Relaxed structures: I4/m Ti5Te4(100) on Pa-3 RuTe2(110)

3 cells of Ti5Te4(100) on 2 of RuTe2(110), with [01-1] along [1-11]; the film is strained by +3.2% and −0.9% in the plane and −1.5% along its normal. The learned potential PET-MAD placed the film on the substrate, for up to three pairs of terminations. DFT then relaxed up to 6 Å on each side of the interface, with the rest of the substrate held and the rest of the film rigid, and the same atoms of each slab alone.

The interface (40 Ru, 116 Te and 45 Ti atoms), relaxed in r2SCAN+rVV10:
201
Lattice="6.4169 9.0749 0 -6.4169 9.0749 0 0 0 51.84" pbc="T T F"
Te -3.526 9.025 6.583
Te 2.891 9.025 6.583
Te -0.718 1.114 7.638
Te -0.718 10.189 7.638
Te 0.91 3.412 7.681
Te 0.91 12.487 7.681
Ru -3.275 6.891 7.911
Ru 3.142 6.891 7.911
Ru -3.212 11.257 7.854
Ru 3.205 11.257 7.854
Te -2.337 4.56 8.722
Te -2.337 13.635 8.722
Te 0.74 6.814 8.755
Te 0.74 15.889 8.755
Ru 0.025 4.544 9.97
Te -2.387 7.927 10.021
Te 4.03 7.927 10.021
Ru -0.012 9.067 9.965
Ru 6.405 9.067 9.965
Te -4.049 10.223 10.007
Te 2.368 10.223 10.007
Ru 0.025 13.619 9.97
Te -0.819 2.277 11.065
Te 2.407 4.547 11.089
Te -0.819 11.352 11.065
Te 2.407 13.622 11.089
Te -0.814 5.655 12.234
Ru -3.208 6.806 12.234
Ru 3.208 6.806 12.234
Te -5.603 7.957 12.234
Te 0.814 7.957 12.234
Ru -3.208 11.344 12.234
Ru 3.208 11.344 12.234
Te -0.814 14.73 12.234
Te 0.814 2.269 13.385
Te -2.395 9.075 13.352
Te 4.022 9.075 13.352
Te 0.814 11.344 13.385
Ru 0 0 14.503
Te -2.395 3.386 14.503
Ru 0 4.538 14.503
Te -4.022 5.689 14.503
Te 2.395 5.689 14.503
Ru 0 9.075 14.503
Te -2.395 12.461 14.503
Ru 0 13.612 14.503
Te -0.814 6.806 15.621
Te -0.814 15.881 15.621
Te -4.022 9.075 15.654
Te 2.395 9.075 15.654
Te 0.814 3.42 16.772
Ru -3.208 6.806 16.772
Ru 3.208 6.806 16.772
Te -0.814 10.193 16.772
Te 5.603 10.193 16.772
Ru -3.208 11.344 16.772
Ru 3.208 11.344 16.772
Te 0.814 12.495 16.772
Te -2.395 4.538 17.889
Te 0.814 6.806 17.923
Te -2.395 13.612 17.889
Te 0.814 15.881 17.923
Ru 0 0 19.04
Ru 0 4.538 19.04
Te -2.395 7.924 19.04
Te 4.022 7.924 19.04
Ru 0 9.075 19.04
Te -4.022 10.226 19.04
Te 2.395 10.226 19.04
Ru 0 13.612 19.04
Te -0.814 2.269 20.158
Te 2.395 4.537 20.191
Te -0.814 11.344 20.158
Te 2.395 13.612 20.191
Te -0.814 5.655 21.309
Ru -3.208 6.806 21.309
Ru 3.208 6.806 21.309
Te -5.603 7.957 21.309
Te 0.814 7.957 21.309
Ru -3.208 11.344 21.309
Ru 3.208 11.344 21.309
Te -0.814 14.73 21.309
Te -2.395 9.075 22.427
Te 4.022 9.075 22.427
Te 0.814 2.269 22.46
Te 0.814 11.344 22.46
Ru -0.004 0.009 23.582
Ru 0 4.533 23.576
Te 2.395 5.69 23.572
Ru -0.008 9.066 23.586
Te -2.39 12.452 23.576
Te 4.02 12.46 23.621
Ru -0.007 13.608 23.569
Te 2.386 14.765 23.584
Te -0.837 15.883 24.645
Te -0.87 6.785 24.653
Te -4.024 9.091 24.722
Te 2.39 9.082 24.744
Te 0.879 3.401 25.815
Ru -3.253 6.838 25.828
Te 5.602 10.214 25.844
Te 0.803 12.485 25.822
Ru 3.208 6.799 25.858
Te -0.819 10.171 25.854
Ru -3.177 11.341 25.865
Ru 3.185 11.344 25.88
Te 0.765 6.735 26.896
Te -2.271 13.613 26.906
Te 0.805 15.921 26.91
Te -2.813 4.591 27.312
Ru -0.226 4.475 28.007
Ru 6.368 9.096 28.027
Ru 0.077 13.673 28.042
Te -2.411 7.91 28.082
Te 4.053 7.984 28.11
Ru 0 9.001 28.134
Te -4.075 10.242 28.163
Te 2.35 10.288 28.181
Te -1.036 2.203 29.158
Te -0.792 11.232 29.408
Te 3.035 4.656 29.604
Te 1.176 7.489 29.911
Ti 0.358 4.869 30.045
Te 0.191 15.486 30.044
Ti -1.345 8.423 30.556
Ti -3.284 11.288 30.694
Ti 3.711 6.954 30.867
Ti 1.185 10.038 30.927
Ti -1.09 13.372 31.088
Te -1.673 5.809 31.711
Te -3.721 8.854 31.837
Te 0.634 2.786 31.894
Ti -1.296 10.433 32.341
Ti 2.782 4.544 32.468
Ti 0.639 7.473 32.521
Te 3.105 9.116 32.791
Te 0.967 12.18 32.783
Te -1.34 15.192 33.103
Ti 0.145 4.844 33.682
Ti -1.975 7.769 33.682
Ti -4.082 10.837 33.761
Ti 0.715 9.718 34.195
Ti -1.415 12.649 34.199
Ti 2.688 6.765 34.271
Te 0.154 0.246 34.548
Te -1.992 3.27 34.536
Te -4.14 6.29 34.542
Te 2.363 4.105 35.247
Te -1.883 10.102 35.21
Te 0.186 7.124 35.29
Ti 3.99 9.776 35.476
Ti 1.851 12.801 35.476
Ti -0.288 15.826 35.476
Ti 0.172 2.528 36.097
Ti -1.967 5.553 36.097
Ti -4.106 8.578 36.097
Te 3.739 7.329 36.768
Te 1.6 10.354 36.768
Te -0.539 13.379 36.768
Ti 6.071 8.977 37.364
Ti 3.932 12.002 37.364
Ti 1.793 15.027 37.364
Te -0.15 4.57 37.959
Te -2.289 7.595 37.959
Te -4.428 10.62 37.959
Ti 3.408 9.37 38.63
Ti 1.269 12.395 38.63
Ti -0.87 15.42 38.63
Ti -0.403 2.127 39.249
Ti -2.542 5.152 39.249
Ti -4.681 8.177 39.249
Te 3.364 4.788 39.501
Te 1.225 7.813 39.501
Te -0.914 10.838 39.501
Te 5.572 8.624 40.194
Te 3.433 11.649 40.194
Te 1.294 14.674 40.194
Ti 0.74 5.202 40.489
Ti -1.399 8.227 40.489
Ti -3.538 11.252 40.489
Ti 3.416 7.095 41.083
Ti 1.277 10.12 41.083
Ti -0.862 13.145 41.083
Te 0.471 2.738 41.811
Te -1.668 5.763 41.811
Te -3.807 8.788 41.811
Ti 2.87 4.444 42.319
Ti 0.731 7.469 42.319
Ti -1.408 10.494 42.319
Te 3.069 9.117 43.018
Te 0.93 12.142 43.018
Te -1.209 15.167 43.018
Ti 0.418 4.971 43.467
Ti -1.721 7.996 43.467
Ti -3.86 11.021 43.467
Ti 2.677 6.569 44.067
Ti 0.538 9.594 44.067
Ti -1.601 12.619 44.067
Te 2.359 4.075 45.254
Te 0.22 7.1 45.254
Te -1.919 10.125 45.254

The strained slab of I4/m Ti5Te4(100) alone (36 Te and 45 Ti atoms), relaxed in r2SCAN+rVV10:
81
Lattice="6.4169 9.0749 0 -6.4169 9.0749 0 0 0 28.8" pbc="T T F"
Te 3.375 4.807 6.54
Te 1.236 7.832 6.54
Te -0.903 10.857 6.54
Ti 0.924 5.343 7.702
Ti -1.215 8.368 7.702
Ti -3.354 11.393 7.702
Ti 3.143 6.911 8.345
Ti 1.004 9.936 8.345
Ti -1.135 12.961 8.345
Te 0.528 2.793 8.738
Te -1.611 5.818 8.738
Te -3.75 8.843 8.738
Ti 2.843 4.431 9.449
Ti 0.704 7.457 9.449
Ti -1.435 10.481 9.449
Te 3.1 9.151 9.956
Te 0.961 12.176 9.956
Te -1.178 15.201 9.956
Ti 0.113 4.77 10.681
Ti -2.026 7.795 10.681
Ti -4.165 10.82 10.681
Ti 2.814 6.681 11.252
Ti 0.675 9.706 11.252
Ti -1.464 12.731 11.252
Te 0.122 0.239 11.574
Te -2.017 3.264 11.574
Te -4.155 6.289 11.574
Te 2.32 4.062 12.225
Te 0.181 7.087 12.225
Te -1.958 10.112 12.225
Ti 3.963 9.768 12.511
Ti 1.824 12.793 12.511
Ti -0.315 15.818 12.511
Ti 0.145 2.52 13.132
Ti -1.994 5.545 13.132
Ti -4.133 8.57 13.132
Te 3.712 7.321 13.803
Te 1.573 10.346 13.803
Te -0.566 13.371 13.803
Ti 6.044 8.969 14.4
Ti 3.905 11.994 14.4
Ti 1.766 15.019 14.4
Te -0.177 4.563 14.994
Te -2.316 7.588 14.994
Te -4.455 10.612 14.994
Ti 3.381 9.362 15.665
Ti 1.242 12.387 15.665
Ti -0.897 15.412 15.665
Ti -0.43 2.119 16.285
Ti -2.569 5.144 16.285
Ti -4.708 8.169 16.285
Te 3.337 4.78 16.536
Te 1.198 7.805 16.536
Te -0.941 10.83 16.536
Te 5.545 8.616 17.229
Te 3.406 11.641 17.229
Te 1.267 14.666 17.229
Ti 0.713 5.194 17.524
Ti -1.426 8.219 17.524
Ti -3.565 11.244 17.524
Ti 3.389 7.088 18.118
Ti 1.25 10.112 18.118
Ti -0.889 13.137 18.118
Te 0.444 2.73 18.846
Te -1.695 5.755 18.846
Te -3.834 8.78 18.846
Ti 2.842 4.436 19.354
Ti 0.703 7.461 19.354
Ti -1.435 10.486 19.354
Te 3.042 9.109 20.053
Te 0.903 12.134 20.053
Te -1.236 15.159 20.053
Ti 0.391 4.963 20.502
Ti -1.748 7.988 20.502
Ti -3.887 11.013 20.502
Ti 2.65 6.561 21.102
Ti 0.511 9.586 21.102
Ti -1.628 12.611 21.102
Te 2.332 4.067 22.289
Te 0.193 7.092 22.289
Te -1.946 10.117 22.289
